Relaxed surfaces of YPS4 (I41/acd)

Miller indices refer to the conventional cell with roughly a = 10.7 Å, c = 19.0 Å. A slab's termination, or an adsorbate's site, needn't be the most stable one. Unless it was free, the lattice is the bulk crystal's, which may come from another functional.

A (101) slab (16 P, 64 S and 16 Y atoms), relaxed in r2SCAN:
96
Lattice="10.7408 0 0 -5.3704 10.9534 0 0 0 32.435" pbc="T T F"
S 3.726 8.038 7.567
S 1.862 1.961 7.74
S 9.052 2.037 7.711
S 5.483 0.286 7.8
S -1.306 8.133 7.83
S 7.493 5.456 8.26
S 1.829 5.414 8.384
Y 2.759 10.375 8.542
Y -2.597 10.341 8.647
P 0.071 1.669 8.68
P 2.861 6.988 9.079
S 5.429 10.621 9.133
S 5.354 3.378 9.227
P -2.299 6.966 9.16
P 5.441 1.383 9.536
S -3.575 8.272 10.145
S 1.731 8.391 10.095
Y 8.094 3.739 10.277
Y 2.732 3.759 10.331
S 0.066 2.795 10.381
S 3.789 0.854 10.629
S 7.132 1.007 10.62
S 4.106 6.278 10.577
S -1.193 6.158 10.696
S 6.601 5.123 12.301
S 1.212 5.281 12.388
S -0.064 8.736 12.474
S 3.652 10.485 12.537
S -3.602 10.605 12.637
Y -2.665 7.73 12.724
Y 2.673 7.741 12.695
S 3.38 2.932 13.004
S 8.84 2.858 13.061
P 5.388 10.02 13.506
S 5.419 7.992 13.639
P 7.688 4.336 13.842
P 2.265 4.378 13.885
S 5.414 0.745 14.139
P -0.004 9.669 14.278
S -1.958 5.85 14.659
S 3.372 5.838 14.766
Y 8.073 0.985 15.034
Y 2.686 0.99 15.066
S 1.755 9.089 15.127
S -1.735 9.201 15.241
S 10.703 0.006 15.311
S 1.202 3.469 15.368
S 6.612 3.553 15.39
S 4.129 2.556 17.045
S -1.202 2.639 17.067
S 0.037 6.102 17.124
S -3.636 7.861 17.194
S 3.615 7.973 17.308
Y 2.668 5.123 17.401
Y 8.054 5.119 17.369
S 7.369 0.27 17.669
S 1.958 0.258 17.776
P 5.374 7.393 18.157
S 5.327 5.364 18.296
P 8.475 1.731 18.55
P 3.053 1.773 18.593
S -0.049 9.07 18.796
P -0.017 7.042 18.929
S 7.36 3.176 19.431
S 1.901 3.25 19.374
Y -2.705 9.332 19.711
Y 2.697 9.321 19.74
S -1.769 6.457 19.798
S 1.718 6.577 19.898
S 9.529 0.827 20.047
S 5.434 8.326 19.961
S 4.14 0.986 20.134
S -4.177 10.904 21.739
S 3.608 5.101 21.815
S 6.951 5.255 21.806
S 1.265 10.784 21.858
Y 8.008 2.35 22.104
S -0.066 3.313 22.054
Y 2.647 2.369 22.158
S 3.639 8.671 22.34
S -1.796 8.79 22.29
P 5.3 4.725 22.899
S 5.387 2.731 23.208
S -0.058 6.441 23.302
P -3.072 10.096 23.275
P 2.509 10.074 23.356
P -0.071 4.439 23.755
Y -2.773 6.721 23.788
Y 2.611 6.687 23.893
S 8.912 0.694 24.051
S 3.248 0.653 24.175
S 5.258 5.822 24.635
S -4.064 8.929 24.605
S -1.862 4.148 24.695
S 1.689 4.071 24.724
S 1.644 9.024 24.868

A (112) slab (16 P, 64 S and 16 Y atoms), relaxed in r2SCAN with the first 40 atoms held:
96
Lattice="12.1991 0 0 0 15.1898 0 0 0 27.7637" pbc="T T F"
S 11.947 4.332 11.745
S 5.847 10.857 11.745
P 1.55 3.511 12.212
P 7.649 11.679 12.212
S 7.64 1.53 12.328
S 1.541 13.66 12.328
Y 10.521 1.899 12.436
Y 4.421 5.696 12.436
Y 10.521 9.494 12.436
Y 4.421 13.291 12.436
S 1.202 1.53 12.545
S 7.301 13.66 12.545
P 7.292 3.511 12.661
P 1.193 11.679 12.661
S 9.094 4.332 13.128
S 2.995 10.857 13.128
S 6.467 7.404 13.593
S 0.368 7.785 13.593
S 2.369 4.267 13.914
S 8.469 10.923 13.914
S 4.068 0.535 13.982
S 10.167 14.655 13.982
S 6.008 3.988 14.17
S 12.108 11.202 14.17
S 3.442 7.125 14.768
S 9.542 8.064 14.768
S 11.274 2.267 15.219
P 11.384 7.308 15.184
P 5.285 7.881 15.184
S 5.174 12.923 15.219
Y 2.057 1.899 15.408
Y 8.156 5.696 15.408
Y 2.057 9.494 15.408
Y 8.156 13.291 15.408
P 11.028 0.286 15.632
S 11.138 5.328 15.598
S 5.039 9.862 15.598
P 4.928 14.903 15.632
S 6.771 0.469 16.048
S 0.671 14.72 16.048
S 5.09 0.621 7.801
S 11.19 14.568 7.801
S 2.535 6.858 8.062
S 8.634 8.331 8.062
S 1.969 0.728 8.917
S 10.4 5.585 8.937
S 4.3 9.605 8.937
S 8.069 14.462 8.917
P 9.913 0.031 9.228
P 3.813 15.159 9.228
S 9.686 2.083 9.471
P 9.758 7.414 9.479
P 3.658 7.776 9.479
S 3.587 13.107 9.471
Y 6.873 1.516 9.67
Y 0.774 13.673 9.67
Y 0.752 6.139 9.934
Y 6.852 9.051 9.934
S 5.357 6.711 9.952
S 11.457 8.479 9.952
S 2.779 4.096 10.679
S 8.879 11.094 10.679
S 6.462 4.176 10.937
S 0.363 11.014 10.937
S 4.66 0.553 11.015
S 10.76 14.637 11.015
S 8.705 7.488 11.282
S 2.606 7.702 11.282
S 3.89 3.932 16.688
S 9.99 11.258 16.688
S 8.132 3.348 16.825
S 2.032 11.842 16.825
S 6.178 7.127 16.862
S 0.078 8.062 16.862
S 3.794 0.305 17.235
S 9.894 14.885 17.235
S 1.011 2.911 17.799
S 7.111 12.279 17.799
Y 5.714 2.394 17.875
Y 11.814 12.796 17.875
Y 11.82 5.33 18.183
S 9.067 6.183 18.224
S 2.967 9.007 18.224
Y 5.721 9.86 18.183
P 2.743 3.835 18.439
P 8.842 11.354 18.439
P 8.636 4.212 18.656
P 2.537 10.977 18.656
S 2.175 5.669 19.084
S 8.275 9.521 19.084
S 10.342 3.428 19.399
S 4.242 11.762 19.399
S 3.771 2.765 19.789
S 6.994 3.882 19.785
S 0.895 11.308 19.785
S 9.871 12.425 19.789

A (213) slab (24 P, 96 S and 24 Y atoms), relaxed in r2SCAN with the first 60 atoms held:
144
Lattice="12.1991 0 0 4.7284 23.5471 0 0 0 28.3365" pbc="T T F"
S 2.697 6.441 11.695
Y 6.785 1.087 11.772
Y 9.149 12.861 11.772
S 9.767 1.396 12.048
S 8.796 7.477 11.965
S 13.823 11.367 12.097
S 10.576 18.029 12.405
S 9.903 4.453 12.454
S 15.602 21.919 12.538
Y 12.885 4.762 12.73
Y 15.249 16.535 12.73
S 7.098 11.105 12.841
S 9.503 22.955 12.808
S 10.737 10.77 13.018
P 12.377 18.706 13.065
S 11.196 14.221 13.323
P 9.657 6.265 13.354
S 5.096 14.59 13.419
S 2.834 2.796 13.497
P 3.557 6.819 13.499
P 5.921 18.593 13.499
S 3.803 8.841 13.599
S 5.4 5.983 13.711
Y 6.785 8.436 13.689
S 7.723 17.68 13.744
Y 9.149 20.21 13.689
S 6.269 20.594 13.677
S 6.473 3.002 13.815
S 11.499 6.892 13.948
S 12.03 20.539 13.887
S 7.64 0.008 14.449
S 8.171 13.655 14.389
S 13.197 17.545 14.521
Y 10.521 0.337 14.647
S 11.947 2.867 14.593
Y 12.885 12.111 14.647
S 14.27 14.564 14.626
S 3.668 11.706 14.738
S 5.93 23.5 14.66
P 1.55 1.954 14.838
P 3.914 13.727 14.838
S 4.637 17.75 14.839
S 2.375 5.956 14.918
S 8.474 6.325 15.014
P 10.013 14.282 14.982
P 7.292 1.841 15.271
S 8.933 9.776 15.318
S 12.572 9.442 15.495
S 14.896 21.139 15.529
Y 4.421 4.012 15.606
Y 6.785 15.785 15.606
S 8.796 22.175 15.799
S 9.094 2.517 15.931
S 9.767 16.094 15.882
S 5.847 9.18 16.239
S 9.903 19.151 16.288
S 10.874 13.07 16.372
Y 10.521 7.686 16.564
S 4.774 14.105 16.642
Y 12.885 19.46 16.564
S 5.072 3.134 7.748
S 7.169 15.091 7.866
S 1.792 4.083 7.971
S 13.332 16.487 8.211
S 10.659 3.518 8.312
S 2.924 13.624 8.379
P 12.376 4.104 9.185
S 6.676 5.732 9.206
P 6.092 3.794 9.347
P 14.462 15.256 9.358
P 8.337 15.616 9.441
S 8.992 17.522 9.374
Y 3.141 2.265 9.485
Y 5.437 13.9 9.537
S 15.969 22.827 9.541
S 5.038 0.073 9.576
S 7.411 11.746 9.646
S 10.034 14.466 9.603
S 7.805 2.716 9.722
Y 9.221 5.107 9.957
S 11.123 11.856 10.036
S 11.974 5.906 10.095
S 3.959 16.188 10.075
Y 11.547 16.705 10.206
S 12.515 8.883 10.628
S 12.813 22.512 10.623
S 2.083 0.006 10.85
S 0.726 2.853 10.759
S 5.88 8.784 10.777
S 8.327 20.642 10.779
S 4.387 11.654 10.857
S 4.925 3.446 11.048
P 6.235 10.784 11.009
Y 5.462 21.217 11.046
P 8.651 22.654 10.981
Y 2.955 9.262 11.122
S 13.423 14.879 11.125
P 14.677 23.081 11.1
S 7.309 15.098 11.183
P 11.991 10.691 11.393
S 13.603 18.522 11.43
S 5.095 18.399 11.652
S 2.376 2.148 16.684
S 6.067 2.025 16.907
P 7.679 9.856 16.943
S 12.361 5.449 17.154
S 6.247 5.668 17.211
Y 4.516 11.285 17.215
P 9.721 21.013 17.237
P 13.435 9.763 17.327
S 14.745 17.1 17.288
Y 6.737 22.877 17.291
P 15.748 21.44 17.356
S 3.084 8.893 17.479
S 5.388 20.541 17.487
S 13.79 11.763 17.56
S 6.744 17.693 17.577
S 16.071 23.452 17.558
S 7.155 11.664 17.709
S 11.586 21.582 17.713
Y 8.123 3.842 18.13
S 7.696 14.641 18.241
S 3.512 4.359 18.261
S 8.547 8.691 18.301
Y 10.449 15.439 18.38
S 11.865 17.831 18.615
S 9.636 6.081 18.733
S 12.259 8.8 18.691
Y 2.034 6.646 18.799
S 14.631 20.474 18.76
S 8.429 21.267 18.796
P 11.333 4.93 18.896
Y 4.33 18.282 18.852
S 10.678 3.024 18.962
P 5.207 5.29 18.978
P 13.578 16.753 18.99
S 12.994 14.814 19.13
P 7.294 16.443 19.151
S 4.546 6.922 19.958
S 9.011 17.028 20.024
S 6.338 4.06 20.125
S 5.679 16.464 20.365
S 12.501 5.455 20.47
S 14.597 17.413 20.589

A (100) slab (16 P, 64 S and 16 Y atoms), relaxed in r2SCAN:
96
Lattice="10.7408 0 0 0 19.0931 0 0 0 28.9776" pbc="T T F"
S 8.919 4.732 7.757
S 1.822 4.815 7.757
S 5.315 3.071 8.504
S 5.425 6.476 8.504
P 0 4.773 8.706
Y 2.703 2.556 9.65
P 5.37 4.773 9.628
Y 8.038 6.99 9.65
Y 8.038 2.581 9.707
Y 2.702 6.965 9.707
S 0.02 3.068 9.829
S 10.721 6.478 9.829
S 1.624 0.155 9.889
S 9.116 9.392 9.889
S 6.792 0.295 10.039
S 3.949 9.252 10.039
S 6.978 4.722 10.906
S 3.763 4.825 10.906
P 8.215 9.601 11.725
P 2.526 19.039 11.725
P 7.764 0.006 11.825
P 2.977 9.54 11.825
S 1.889 11.202 11.789
S 7.178 11.306 11.767
S 3.563 17.334 11.767
S 8.852 17.438 11.789
S 3.675 1.653 11.935
S 7.066 7.894 11.935
S 8.927 1.713 12.069
S 1.814 7.833 12.069
S 3.612 14.221 12.81
S 7.129 14.418 12.81
S 1.748 4.626 13.114
S 8.993 4.921 13.114
S 1.292 0.033 13.365
S 9.449 9.513 13.365
S 4.157 9.563 13.495
S 6.584 19.077 13.495
S 10.67 12.627 13.696
S 0.071 16.013 13.696
P 5.37 14.32 13.835
S 5.421 3.092 13.991
S 5.32 6.455 13.991
P 0 4.773 14.164
Y 2.687 11.867 14.331
Y 8.012 11.907 14.27
Y 2.728 16.733 14.27
Y 8.054 16.773 14.331
Y 2.687 2.321 14.647
Y 8.054 7.226 14.647
Y 8.012 2.36 14.708
Y 2.728 7.186 14.708
P 0 14.32 14.814
S 5.421 12.639 14.987
S 5.32 16.001 14.987
P 5.37 4.773 15.143
S 10.67 3.08 15.281
S 0.071 6.467 15.281
S 4.157 0.016 15.483
S 6.584 9.531 15.483
S 1.292 9.58 15.613
S 9.449 19.06 15.613
S 1.748 14.172 15.864
S 8.993 14.467 15.864
S 3.612 4.675 16.168
S 7.129 4.872 16.168
S 8.927 11.26 16.908
S 1.814 17.38 16.908
S 3.675 11.199 17.043
S 7.066 17.441 17.043
S 1.889 1.655 17.189
S 7.178 1.76 17.211
S 3.563 7.787 17.211
S 8.852 7.891 17.189
P 7.764 9.553 17.153
P 2.977 19.087 17.153
P 8.215 0.055 17.252
P 2.526 9.492 17.252
S 6.978 14.268 18.072
S 3.763 14.371 18.072
S 6.792 9.841 18.938
S 3.949 18.799 18.938
S 1.624 9.701 19.088
S 0.02 12.615 19.149
S 10.721 16.025 19.149
S 9.116 18.938 19.088
Y 2.703 12.103 19.328
Y 8.038 12.128 19.27
P 5.37 14.32 19.349
Y 2.702 16.512 19.27
Y 8.038 16.537 19.328
P 0 14.32 20.272
S 5.315 12.617 20.474
S 5.425 16.023 20.474
S 8.919 14.278 21.22
S 1.822 14.361 21.22
